Relaxed structures from a DFT study of these cases:
- Mo(CO)6 adsorbed on a full inhibitor layer of ethanethiol (bound by EtSH → C2H5S* + ½ H2; 5.9 per nm²) on bare Mo(110)
- the reaction [C2H5S]* + Mo(CO)6 → [C2H5S]Mo(CO)5* + CO at a full inhibitor layer of ethanethiol (bound by EtSH → C2H5S* + ½ H2; 5.9 per nm²) on bare Mo(110)
- Mo(CO)6 adsorbed on a full inhibitor layer of ethanethiol (bound by EtSH → C2H5S* + ½ H2; 5.9 per nm²), less one molecule per cell, on bare Mo(110)
- the reaction [C2H5S]* + Mo(CO)6 → [C2H5S]Mo(CO)5* + CO at a full inhibitor layer of ethanethiol (bound by EtSH → C2H5S* + ½ H2; 5.9 per nm²), less one molecule per cell, on bare Mo(110)
- the reaction Mo(CO)6 → Mo(CO)5* + CO* at a full inhibitor layer of ethanethiol (bound by EtSH → C2H5S* + ½ H2; 5.9 per nm²), less one molecule per cell, on bare Mo(110)

They can include metastable forms and reference structures, such as a clean host or a free molecule. Learned potentials proposed many of the starting structures, and made any amorphous part.

A slab (C22H40Mo89O6S8), relaxed in r2SCAN+rVV10 with the first 44 atoms held:
165
Lattice="12.9631 0 0 -6.1003 11.8623 0 0 0 30" pbc="T T F"
Mo 6.482 0 6
Mo 9.15 0.539 6
Mo 11.819 1.078 6
Mo 1.525 1.618 6
Mo 4.194 2.157 6
Mo 6.863 2.696 6
Mo 9.532 3.235 6
Mo -0.762 3.774 6
Mo 1.906 4.314 6
Mo 4.575 4.853 6
Mo 7.244 5.392 6
Mo -3.05 5.931 6
Mo -0.381 6.47 6
Mo 2.288 7.01 6
Mo 4.957 7.549 6
Mo 7.625 8.088 6
Mo -2.669 8.627 6
Mo 0 9.166 6
Mo 2.669 9.706 6
Mo 5.338 10.245 6
Mo -4.957 10.784 6
Mo -2.288 11.323 6
Mo 0 0 8.223
Mo 2.669 0.539 8.223
Mo 5.338 1.078 8.223
Mo 8.007 1.618 8.223
Mo 10.676 2.157 8.223
Mo 0.381 2.696 8.223
Mo 3.05 3.235 8.223
Mo 5.719 3.774 8.223
Mo 8.388 4.314 8.223
Mo -1.906 4.853 8.223
Mo 0.763 5.392 8.223
Mo 3.431 5.931 8.223
Mo 6.1 6.47 8.223
Mo 8.769 7.01 8.223
Mo -1.525 7.549 8.223
Mo 1.144 8.088 8.223
Mo 3.813 8.627 8.223
Mo 6.482 9.166 8.223
Mo -3.813 9.706 8.223
Mo -1.144 10.245 8.223
Mo 1.525 10.784 8.223
Mo 4.194 11.323 8.223
Mo 9.134 0.55 10.435
Mo 11.836 1.057 10.431
Mo 1.524 1.621 10.443
Mo 4.176 2.176 10.437
Mo 6.886 2.678 10.433
Mo -0.794 3.785 10.424
Mo 7.229 5.427 10.446
Mo -0.361 6.44 10.433
Mo 2.689 9.696 10.431
Mo -4.969 10.797 10.432
Mo -2.262 11.299 10.424
Mo 6.484 0.001 10.46
Mo 9.511 3.231 10.451
Mo 1.922 4.327 10.502
Mo 4.577 4.844 10.452
Mo -3.04 5.927 10.479
Mo 2.29 7.028 10.455
Mo 4.929 7.542 10.484
Mo 7.64 8.071 10.459
Mo -2.661 8.618 10.463
Mo -0.015 9.167 10.464
Mo 5.351 10.247 10.458
Mo 2.677 0.502 12.549
Mo 5.331 1.092 12.548
Mo 10.666 2.129 12.556
Mo 0.331 2.724 12.584
Mo 5.713 3.781 12.564
Mo 8.364 4.308 12.565
Mo 0.69 5.35 12.585
Mo -1.517 7.497 12.622
Mo 1.135 8.06 12.589
Mo 6.475 9.186 12.593
Mo -3.8 9.726 12.56
Mo 1.57 10.788 12.56
Mo 4.183 11.338 12.602
Mo 0.023 0.02 12.731
Mo -1.912 4.857 12.651
Mo 6.18 6.488 12.68
Mo 3.855 8.657 12.67
Mo 7.982 1.604 12.768
Mo 2.987 3.162 12.763
Mo 3.461 5.914 12.773
Mo 8.753 7.045 12.763
Mo -1.112 10.252 12.768
S 1.528 1.619 14.336
S 0.289 11.752 14.347
S 9.449 3.131 14.351
S 4.338 4.337 14.417
S 2.624 7.487 14.405
S -2.483 8.819 14.363
S 5.593 10.593 14.423
S 7.437 6.418 14.796
H 7.716 8.668 15.653
H -1.366 4.457 15.799
H 6.052 8.118 15.774
H 3.867 1.301 16.017
H 5.82 2.372 15.964
H 6.793 3.839 15.995
H -1.07 6.911 16.031
C 7.087 7.827 15.954
H 0.58 9.327 16.004
H 2.081 10.232 16.011
H 11.99 0.412 16.081
H -1.14 2.742 16.094
C 1.773 1.758 16.174
C 9.762 3.383 16.172
C 4.689 4.189 16.237
H -2.773 6.512 16.213
C 2.984 7.325 16.212
C -2.354 8.623 16.216
C 5.936 11.187 16.164
C 0.345 11.467 16.186
H 2.025 5.394 16.32
H 4.028 7.009 16.256
H 1.862 2.829 16.369
C 5.928 3.346 16.442
C -1.723 3.615 16.398
H 6.962 10.883 16.386
H -3.247 11.768 16.362
H 9.148 4.242 16.452
C -1.99 7.195 16.549
H -1.595 9.337 16.537
C 1.086 10.182 16.46
H -0.692 11.453 16.526
H 6.948 0.472 16.61
C 2.994 0.968 16.582
H 0.861 1.394 16.644
H 4.832 5.207 16.601
H 2.902 8.324 16.638
H -3.32 8.924 16.623
H 9.389 2.486 16.673
H 3.801 3.764 16.705
C 2.033 6.343 16.861
H 1.015 6.735 16.86
H 3.925 10.983 16.909
H 4.946 9.568 17.205
C 4.934 10.659 17.166
H -1.517 3.831 17.45
C 7.312 7.404 17.393
H 6.11 3.199 17.512
H 1.187 10.012 17.536
H -1.849 7.069 17.627
H 8.339 7.078 17.563
H 3.195 1.083 17.651
H 6.66 6.569 17.663
H 2.325 6.152 17.897
H 7.1 8.232 18.078
H 5.164 11.033 18.169
O 8.318 0.571 18.721
O -0.221 1.619 18.943
O 9.481 4.984 19.19
C 8.98 1.185 19.424
C 11.806 1.869 19.554
C 9.738 4 19.712
Mo 10.158 2.253 20.713
C 10.557 0.524 21.747
C 8.514 2.582 21.903
C -1.633 3.316 22.029
O 4.672 11.418 22.314
O 7.599 2.761 22.563
O -0.979 3.908 22.754

A slab (C22H40Mo89O6S8), relaxed in r2SCAN+rVV10 with the first 44 atoms held:
165
Lattice="12.9631 0 0 -6.1003 11.8623 0 0 0 30" pbc="T T F"
Mo 6.482 0 6
Mo 9.15 0.539 6
Mo 11.819 1.078 6
Mo 1.525 1.618 6
Mo 4.194 2.157 6
Mo 6.863 2.696 6
Mo 9.532 3.235 6
Mo -0.762 3.774 6
Mo 1.906 4.314 6
Mo 4.575 4.853 6
Mo 7.244 5.392 6
Mo -3.05 5.931 6
Mo -0.381 6.47 6
Mo 2.288 7.01 6
Mo 4.957 7.549 6
Mo 7.625 8.088 6
Mo -2.669 8.627 6
Mo 0 9.166 6
Mo 2.669 9.706 6
Mo 5.338 10.245 6
Mo -4.957 10.784 6
Mo -2.288 11.323 6
Mo 0 0 8.223
Mo 2.669 0.539 8.223
Mo 5.338 1.078 8.223
Mo 8.007 1.618 8.223
Mo 10.676 2.157 8.223
Mo 0.381 2.696 8.223
Mo 3.05 3.235 8.223
Mo 5.719 3.774 8.223
Mo 8.388 4.314 8.223
Mo -1.906 4.853 8.223
Mo 0.763 5.392 8.223
Mo 3.431 5.931 8.223
Mo 6.1 6.47 8.223
Mo 8.769 7.01 8.223
Mo -1.525 7.549 8.223
Mo 1.144 8.088 8.223
Mo 3.813 8.627 8.223
Mo 6.482 9.166 8.223
Mo -3.813 9.706 8.223
Mo -1.144 10.245 8.223
Mo 1.525 10.784 8.223
Mo 4.194 11.323 8.223
Mo 9.182 0.56 10.432
Mo 11.818 1.084 10.441
Mo 6.879 2.657 10.384
Mo 9.52 3.273 10.4
Mo 7.205 5.414 10.445
Mo 9.903 5.946 10.419
Mo -0.404 6.494 10.377
Mo 7.615 8.075 10.446
Mo -2.658 8.626 10.422
Mo -0.006 9.187 10.435
Mo -4.914 10.773 10.424
Mo 0.413 11.837 10.431
Mo 1.526 1.62 10.544
Mo 4.21 2.121 10.458
Mo -0.77 3.768 10.458
Mo 1.906 4.312 10.485
Mo 4.547 4.844 10.483
Mo 2.26 7.023 10.489
Mo 4.905 7.508 10.511
Mo 2.691 9.696 10.462
Mo 5.356 10.249 10.482
Mo -2.266 11.343 10.489
Mo 7.998 1.644 12.511
Mo 5.888 3.719 12.502
Mo 0.586 5.368 12.538
Mo 6.478 9.094 12.537
Mo 8.396 4.275 12.565
Mo -1.907 4.972 12.573
Mo 8.758 7.064 12.6
Mo -1.559 7.561 12.611
Mo 1.077 8.166 12.585
Mo -3.827 9.672 12.643
Mo -1.139 10.218 12.637
Mo 1.545 10.797 12.596
Mo 2.68 0.528 12.722
Mo 10.604 2.282 12.656
Mo 6.095 6.391 12.737
Mo 3.831 8.676 12.741
Mo 4.222 11.378 12.697
Mo -5.971 11.722 12.743
Mo 5.399 1.017 12.774
Mo 3.234 3.224 12.76
Mo 0.33 2.656 12.853
Mo 3.095 6.13 12.922
C 1.579 3.943 13.832
C 12.092 1.219 13.981
O 10.766 0.95 14.23
S 4.707 4.881 14.205
C -4.642 11.109 14.231
S 9.905 3.897 14.404
O 1.606 5.134 14.41
S 5.079 9.881 14.435
S 7.204 0.416 14.489
S 3.879 1.55 14.536
S 2.514 7.781 14.563
S 7.657 6.566 14.704
S -1.603 8.75 14.654
O -4.192 9.984 14.674
Mo 0.732 1.017 15.39
H 6.272 2.964 15.572
H -0.92 5.594 15.644
H 9.219 0.943 15.651
H 0.107 7.481 15.784
H 7.022 8.621 15.831
C 8.182 1.099 15.931
H 8.009 2.172 15.941
H -0.618 3.901 16.008
H 7.114 4.439 16.023
C 4.969 4.602 16.014
H 3.331 9.998 16.015
H -0.768 11.149 16.018
C 10.275 4.467 16.125
C 7.71 7.813 16.071
H 8.718 8.225 16.051
C -0.453 8.375 16.051
H 0.247 9.206 16.147
C 4.361 10.345 16.087
H 4.369 11.429 16.056
C 6.24 3.824 16.24
H 9.636 5.344 16.249
H 2.885 6.155 16.225
H 4.141 7.42 16.226
H -2.509 10.926 16.162
C 4.254 1.115 16.308
C 1.439 2.608 16.308
C -1.219 4.765 16.288
C 3.068 7.227 16.258
H 4.072 4.086 16.359
H 5.159 1.672 16.534
H 5.012 5.589 16.465
C -1.662 11.502 16.527
C 12.207 1.283 16.598
H 9.935 3.663 16.781
H 3.428 1.521 16.886
O 1.863 3.515 16.9
C -4.78 11.721 16.883
C 7.827 0.442 17.246
H -1.971 7.32 17.163
H 1.753 11.215 17.17
O 11.315 1.446 17.33
H 6.292 3.478 17.277
H -0.992 5.015 17.329
C -1.299 8.169 17.296
C 5.102 9.85 17.304
H 6.128 10.21 17.314
C 7.409 7.168 17.408
H 5.12 8.764 17.383
H 2.346 8.918 17.448
H 6.396 6.763 17.459
C 2.402 7.83 17.475
H -1.912 9.044 17.513
H 6.835 0.727 17.596
H 8.102 6.352 17.629
H 1.399 7.435 17.607
H -1.554 11.317 17.601
O -4.565 11.029 17.787
H 8.558 0.744 18.001
H 7.51 7.917 18.199
H -0.67 7.969 18.168
H 4.606 10.246 18.195
H 2.985 7.554 18.359

A slab (C22H40Mo89O6S8), relaxed in r2SCAN+rVV10 with the first 44 atoms held:
165
Lattice="12.9631 0 0 -6.1003 11.8623 0 0 0 30" pbc="T T F"
Mo 6.482 0 6
Mo 9.15 0.539 6
Mo 11.819 1.078 6
Mo 1.525 1.618 6
Mo 4.194 2.157 6
Mo 6.863 2.696 6
Mo 9.532 3.235 6
Mo -0.762 3.774 6
Mo 1.906 4.314 6
Mo 4.575 4.853 6
Mo 7.244 5.392 6
Mo -3.05 5.931 6
Mo -0.381 6.47 6
Mo 2.288 7.01 6
Mo 4.957 7.549 6
Mo 7.625 8.088 6
Mo -2.669 8.627 6
Mo 0 9.166 6
Mo 2.669 9.706 6
Mo 5.338 10.245 6
Mo -4.957 10.784 6
Mo -2.288 11.323 6
Mo 0 0 8.223
Mo 2.669 0.539 8.223
Mo 5.338 1.078 8.223
Mo 8.007 1.618 8.223
Mo 10.676 2.157 8.223
Mo 0.381 2.696 8.223
Mo 3.05 3.235 8.223
Mo 5.719 3.774 8.223
Mo 8.388 4.314 8.223
Mo -1.906 4.853 8.223
Mo 0.763 5.392 8.223
Mo 3.431 5.931 8.223
Mo 6.1 6.47 8.223
Mo 8.769 7.01 8.223
Mo -1.525 7.549 8.223
Mo 1.144 8.088 8.223
Mo 3.813 8.627 8.223
Mo 6.482 9.166 8.223
Mo -3.813 9.706 8.223
Mo -1.144 10.245 8.223
Mo 1.525 10.784 8.223
Mo 4.194 11.323 8.223
Mo 9.161 0.554 10.402
Mo 11.82 1.093 10.438
Mo 6.884 2.657 10.4
Mo 9.531 3.276 10.393
Mo -0.73 3.773 10.418
Mo -3.05 5.931 10.407
Mo -0.416 6.494 10.391
Mo -2.67 8.634 10.433
Mo -0.014 9.186 10.436
Mo -4.937 10.769 10.448
Mo 0.405 11.834 10.428
Mo 1.539 1.628 10.548
Mo 4.213 2.128 10.462
Mo 1.906 4.323 10.492
Mo 4.543 4.84 10.483
Mo 7.225 5.392 10.455
Mo 2.256 7.024 10.485
Mo 4.928 7.522 10.535
Mo 7.616 8.075 10.457
Mo 2.694 9.698 10.463
Mo 5.34 10.267 10.471
Mo -2.278 11.343 10.482
Mo 8.037 1.656 12.521
Mo 10.694 2.215 12.495
Mo 5.933 3.723 12.525
Mo 0.535 5.392 12.545
Mo 8.754 7.046 12.531
Mo 8.456 4.241 12.635
Mo -1.957 4.929 12.589
Mo -1.566 7.571 12.629
Mo 1.064 8.17 12.581
Mo -1.142 10.223 12.635
Mo 1.539 10.817 12.591
Mo 2.647 0.522 12.706
Mo 6.016 6.318 12.707
Mo 3.822 8.688 12.73
Mo 6.506 9.081 12.668
Mo -3.79 9.714 12.67
Mo 4.197 11.381 12.675
Mo 5.405 1.01 12.762
Mo 0.363 2.706 12.849
Mo 3.288 3.211 12.799
Mo -5.997 11.729 12.768
Mo 3.066 6.099 12.91
C 1.628 3.981 13.805
C 12.071 1.303 13.975
O 10.732 1.065 14.219
S 4.694 4.882 14.215
C -4.698 11.09 14.281
O 1.607 5.17 14.386
S 7.273 7.49 14.356
S 7.18 0.426 14.482
S 3.869 1.535 14.496
S 2.503 7.783 14.527
S 4.959 9.951 14.462
S 9.786 5.017 14.673
S -1.549 8.81 14.659
O -4.164 10.018 14.741
Mo 0.701 1.043 15.39
H 9.173 0.962 15.647
H 10.171 2.82 15.62
H 6.522 3.256 15.62
H -1.38 3.859 15.75
H 0.165 7.55 15.763
C 8.138 1.139 15.92
H 7.983 2.214 15.893
C 10.502 3.817 15.894
C 4.992 4.684 16.031
H 7.142 4.853 15.974
C -0.34 8.479 16.016
H 0.391 9.29 16.011
H 3.17 10.046 15.997
H 4.196 11.489 16.047
C 4.195 10.407 16.099
H -0.738 11.27 16.125
H 2.903 6.171 16.183
C 3.049 7.248 16.231
H 4.113 7.485 16.209
C 7.183 7.864 16.165
H 6.924 8.919 16.188
H -2.481 11.066 16.233
C 4.28 1.258 16.282
C 1.345 2.682 16.283
C 6.373 4.13 16.253
H 5.195 1.829 16.441
H 4.19 4.036 16.386
H -3.675 8.138 16.374
H 4.873 5.664 16.481
H 6.353 7.27 16.554
C -1.642 11.657 16.592
C 12.213 1.173 16.656
H 3.464 1.706 16.845
O 1.746 3.606 16.864
H 8.732 6.543 16.893
C 8.484 7.602 16.875
C -4.76 11.773 16.884
H 1.676 11.309 17.226
C 7.783 0.538 17.262
H 6.509 3.847 17.301
C 10.111 4.185 17.31
C -1.092 8.368 17.331
H 9.028 4.16 17.449
H -1.669 7.443 17.362
H 2.224 8.878 17.445
C 4.883 9.961 17.366
H 5.896 10.355 17.429
O 11.371 1.219 17.46
C 2.358 7.797 17.459
H 4.919 8.881 17.487
H -1.785 9.196 17.475
H 6.807 0.866 17.618
H -2.503 5.186 17.57
H 1.389 7.328 17.6
H -1.566 11.528 17.676
O -4.567 11.073 17.788
H 8.412 7.973 17.902
H 8.536 0.846 17.993
H 10.558 3.476 18.01
H -0.397 8.363 18.175
H 4.327 10.378 18.211
H 2.97 7.553 18.332

A slab (C16H40Mo88S8), relaxed in r2SCAN+rVV10 with the first 44 atoms held:
152
Lattice="12.9631 0 0 -6.1003 11.8623 0 0 0 25" pbc="T T F"
Mo 6.482 0 6
Mo 9.15 0.539 6
Mo 11.819 1.078 6
Mo 1.525 1.618 6
Mo 4.194 2.157 6
Mo 6.863 2.696 6
Mo 9.532 3.235 6
Mo -0.762 3.774 6
Mo 1.906 4.314 6
Mo 4.575 4.853 6
Mo 7.244 5.392 6
Mo -3.05 5.931 6
Mo -0.381 6.47 6
Mo 2.288 7.01 6
Mo 4.957 7.549 6
Mo 7.625 8.088 6
Mo -2.669 8.627 6
Mo 0 9.166 6
Mo 2.669 9.706 6
Mo 5.338 10.245 6
Mo -4.957 10.784 6
Mo -2.288 11.323 6
Mo 0 0 8.223
Mo 2.669 0.539 8.223
Mo 5.338 1.078 8.223
Mo 8.007 1.618 8.223
Mo 10.676 2.157 8.223
Mo 0.381 2.696 8.223
Mo 3.05 3.235 8.223
Mo 5.719 3.774 8.223
Mo 8.388 4.314 8.223
Mo -1.906 4.853 8.223
Mo 0.763 5.392 8.223
Mo 3.431 5.931 8.223
Mo 6.1 6.47 8.223
Mo 8.769 7.01 8.223
Mo -1.525 7.549 8.223
Mo 1.144 8.088 8.223
Mo 3.813 8.627 8.223
Mo 6.482 9.166 8.223
Mo -3.813 9.706 8.223
Mo -1.144 10.245 8.223
Mo 1.525 10.784 8.223
Mo 4.194 11.323 8.223
Mo 9.133 0.55 10.431
Mo 6.89 2.684 10.432
Mo -0.753 3.802 10.441
Mo 4.589 4.841 10.436
Mo 9.9 5.943 10.414
Mo -0.358 6.453 10.445
Mo 2.287 7.029 10.448
Mo 7.628 8.068 10.425
Mo -2.672 8.626 10.44
Mo -0.014 9.188 10.427
Mo 2.684 9.698 10.444
Mo -2.285 11.314 10.438
Mo 6.473 0.006 10.455
Mo 11.829 1.091 10.511
Mo 1.521 1.594 10.458
Mo 4.185 2.15 10.451
Mo 9.546 3.233 10.452
Mo 1.911 4.318 10.546
Mo 7.25 5.38 10.46
Mo 4.925 7.547 10.478
Mo 5.337 10.245 10.469
Mo -4.98 10.786 10.458
Mo 5.714 3.747 12.549
Mo -1.894 4.86 12.548
Mo 2.69 0.52 12.588
Mo 5.332 1.044 12.619
Mo 8.028 1.652 12.614
Mo 10.617 2.127 12.615
Mo 6.156 6.474 12.64
Mo 8.795 7.003 12.608
Mo -1.557 7.543 12.576
Mo 1.143 8.172 12.552
Mo 6.52 9.124 12.58
Mo -3.834 9.678 12.603
Mo -1.165 10.234 12.601
Mo 1.485 10.783 12.603
Mo 4.154 11.36 12.585
Mo 3.031 3.166 12.679
Mo 8.375 4.299 12.664
Mo 0.808 5.482 12.735
Mo 3.569 5.892 12.743
Mo 0.369 2.685 12.753
Mo 3.828 8.64 12.764
Mo 6.798 11.825 12.817
S 5.369 10.27 14.344
S 1.301 1.225 14.446
S -0.557 4.261 14.394
S 4.312 4.277 14.403
S 2.239 7.057 14.357
S -2.303 8.928 14.408
S 6.968 0.346 14.464
S 7.618 5.947 14.495
H 8.988 0.432 15.712
H 9.836 3.628 15.701
H 7.824 7.979 15.728
H -0.499 9.68 15.8
H -2.183 11.52 15.834
C 7.974 0.725 15.995
H 10.935 2.297 16.025
C -1.549 9.481 16.023
H 7.95 1.807 16.133
H 1.433 2.945 16.058
H 6.51 3.445 16.15
H 1.888 5.441 16.066
C 2.034 6.521 16.129
H -2.985 6.741 16.117
C 7.847 6.938 16.063
H -0.023 7.116 16.111
C 1.094 1.913 16.166
H 5.252 2.215 16.237
C 4.524 4.247 16.248
C -1.123 4.265 16.164
C 5.392 10.262 16.202
H 0.016 1.905 16.318
C 10.673 3.315 16.331
H -1.415 5.297 16.35
H 4.798 8.202 16.334
H 3.452 9.343 16.378
H 4.846 5.254 16.522
H 6.437 10.105 16.478
C -2.282 10.688 16.536
H 5.081 11.263 16.512
C 5.551 3.198 16.61
H 2.977 6.733 16.634
H -3.346 10.468 16.639
H 3.545 4.049 16.688
H 6.961 6.735 16.671
C 0.856 7.227 16.75
H -1.622 8.63 16.701
C 4.477 9.174 16.718
H -0.274 4.019 16.801
C 9.127 6.593 16.785
H 1.052 8.294 16.862
H 1.364 10.757 17.018
H 2.897 1.206 17.121
H 9.126 5.554 17.118
C 1.359 11.834 17.202
C 1.82 1.204 17.28
H 1.485 0.173 17.387
H 6.437 0.267 17.446
H 10.345 3.288 17.375
H -1.897 10.999 17.512
H 5.677 3.142 17.696
H 0.629 6.811 17.736
H -3.705 7.233 17.663
H 4.483 9.142 17.812
H 8.088 0.169 18.075
H 1.617 1.722 18.223

A slab (C21H40Mo89O5S8), relaxed in r2SCAN+rVV10 with the first 44 atoms held:
163
Lattice="12.9631 0 0 -6.1003 11.8623 0 0 0 30" pbc="T T F"
Mo 6.482 0 6
Mo 9.15 0.539 6
Mo 11.819 1.078 6
Mo 1.525 1.618 6
Mo 4.194 2.157 6
Mo 6.863 2.696 6
Mo 9.532 3.235 6
Mo -0.762 3.774 6
Mo 1.906 4.314 6
Mo 4.575 4.853 6
Mo 7.244 5.392 6
Mo -3.05 5.931 6
Mo -0.381 6.47 6
Mo 2.288 7.01 6
Mo 4.957 7.549 6
Mo 7.625 8.088 6
Mo -2.669 8.627 6
Mo 0 9.166 6
Mo 2.669 9.706 6
Mo 5.338 10.245 6
Mo -4.957 10.784 6
Mo -2.288 11.323 6
Mo 0 0 8.223
Mo 2.669 0.539 8.223
Mo 5.338 1.078 8.223
Mo 8.007 1.618 8.223
Mo 10.676 2.157 8.223
Mo 0.381 2.696 8.223
Mo 3.05 3.235 8.223
Mo 5.719 3.774 8.223
Mo 8.388 4.314 8.223
Mo -1.906 4.853 8.223
Mo 0.763 5.392 8.223
Mo 3.431 5.931 8.223
Mo 6.1 6.47 8.223
Mo 8.769 7.01 8.223
Mo -1.525 7.549 8.223
Mo 1.144 8.088 8.223
Mo 3.813 8.627 8.223
Mo 6.482 9.166 8.223
Mo -3.813 9.706 8.223
Mo -1.144 10.245 8.223
Mo 1.525 10.784 8.223
Mo 4.194 11.323 8.223
Mo 6.502 0.025 10.434
Mo 9.134 0.553 10.424
Mo 4.198 2.159 10.437
Mo 6.881 2.695 10.421
Mo -0.762 3.773 10.424
Mo 4.561 4.845 10.45
Mo 7.238 5.43 10.436
Mo 2.287 7.033 10.43
Mo 7.613 8.072 10.445
Mo -0.022 9.158 10.435
Mo 2.67 9.689 10.41
Mo 5.352 10.245 10.445
Mo -2.275 11.325 10.421
Mo 11.85 1.071 10.458
Mo 1.523 1.585 10.463
Mo 9.545 3.242 10.454
Mo 1.906 4.312 10.496
Mo -3.043 5.945 10.513
Mo -0.411 6.446 10.498
Mo 4.92 7.534 10.475
Mo -2.694 8.614 10.496
Mo -4.955 10.778 10.463
Mo 0.788 5.424 12.549
Mo 4.179 11.263 12.518
Mo 2.716 0.553 12.579
Mo 5.37 1.095 12.612
Mo 10.677 2.128 12.573
Mo 3.03 3.183 12.627
Mo 5.719 3.78 12.587
Mo 8.291 4.248 12.601
Mo 6.107 6.462 12.602
Mo 1.153 8.096 12.609
Mo 3.832 8.637 12.647
Mo 6.512 9.133 12.598
Mo -3.836 9.671 12.59
Mo -1.061 10.359 12.55
Mo 1.546 10.777 12.579
Mo 8.032 1.553 12.726
Mo 0.332 2.67 12.735
Mo -1.945 4.781 12.835
Mo 3.428 5.948 12.794
Mo 6.817 11.812 12.758
Mo 8.808 6.962 12.86
Mo -1.446 7.656 12.851
C 9.307 3.228 14.042
C -2.493 6.336 14.206
O 9.506 1.944 14.341
S 1.305 1.189 14.435
S 4.235 4.32 14.389
S -2.221 9.48 14.376
S 5.406 10.524 14.436
S 6.842 0.214 14.49
S -0.197 4.314 14.468
S 2.569 7.599 14.47
S 7.222 6.585 14.727
O -1.564 6.925 14.876
Mo 9.028 4.937 15.451
H 7.912 9.545 15.546
H 0.456 6.285 15.595
H 1.673 5.017 15.75
H 5.88 8.202 15.82
H 2.692 9.506 15.836
H 8.762 0.296 15.882
H 11.293 0.561 15.85
C 0.614 5.245 15.867
H -0.464 9.537 15.939
H 3.927 1.947 15.981
C 7.743 0.622 16.085
H 5.623 2.4 16.057
H 1.619 2.823 16.107
C 6.837 7.761 16.098
C 2.948 8.468 16.061
C -1.544 9.477 16.091
C 5.575 11.425 16.072
H 7.753 1.709 16.158
C 1.09 1.873 16.167
H 0.022 2.077 16.22
C 4.272 4.056 16.213
H 4.024 8.393 16.199
H 6.649 11.476 16.205
C 10.177 3.629 16.331
C 7.875 8.822 16.363
H -1.86 11.582 16.388
C 4.639 2.615 16.47
H -4.098 8.385 16.466
H -1.796 8.508 16.516
H 3.29 4.324 16.608
H 5.015 4.754 16.599
C 7.755 4.218 16.747
O 10.746 2.795 16.907
H -3.188 10.556 16.941
C -2.106 10.636 16.871
C 9.592 6.095 16.95
H 6.7 7.103 16.961
H 1.107 7.958 17.085
C 0.076 4.948 17.247
C 2.187 7.92 17.245
H 0.999 10.748 17.216
H 3.82 10.781 17.181
C 1.58 1.065 17.346
H -0.951 5.289 17.345
H 7.642 9.345 17.297
C 4.904 10.824 17.284
C 1.058 11.835 17.315
H 1.151 0.065 17.393
H 2.66 0.97 17.362
H 2.468 6.886 17.449
H 6.162 0.352 17.535
H 4.662 2.413 17.544
H 0.11 3.891 17.505
H 5.272 9.821 17.508
O 7.094 3.843 17.631
O -2.959 6.655 17.879
H -1.7 10.641 17.886
H 0.677 5.494 17.98
H 2.419 8.513 18.134
H 5.122 11.461 18.147
H 7.796 0.2 18.174
H 1.277 1.59 18.257
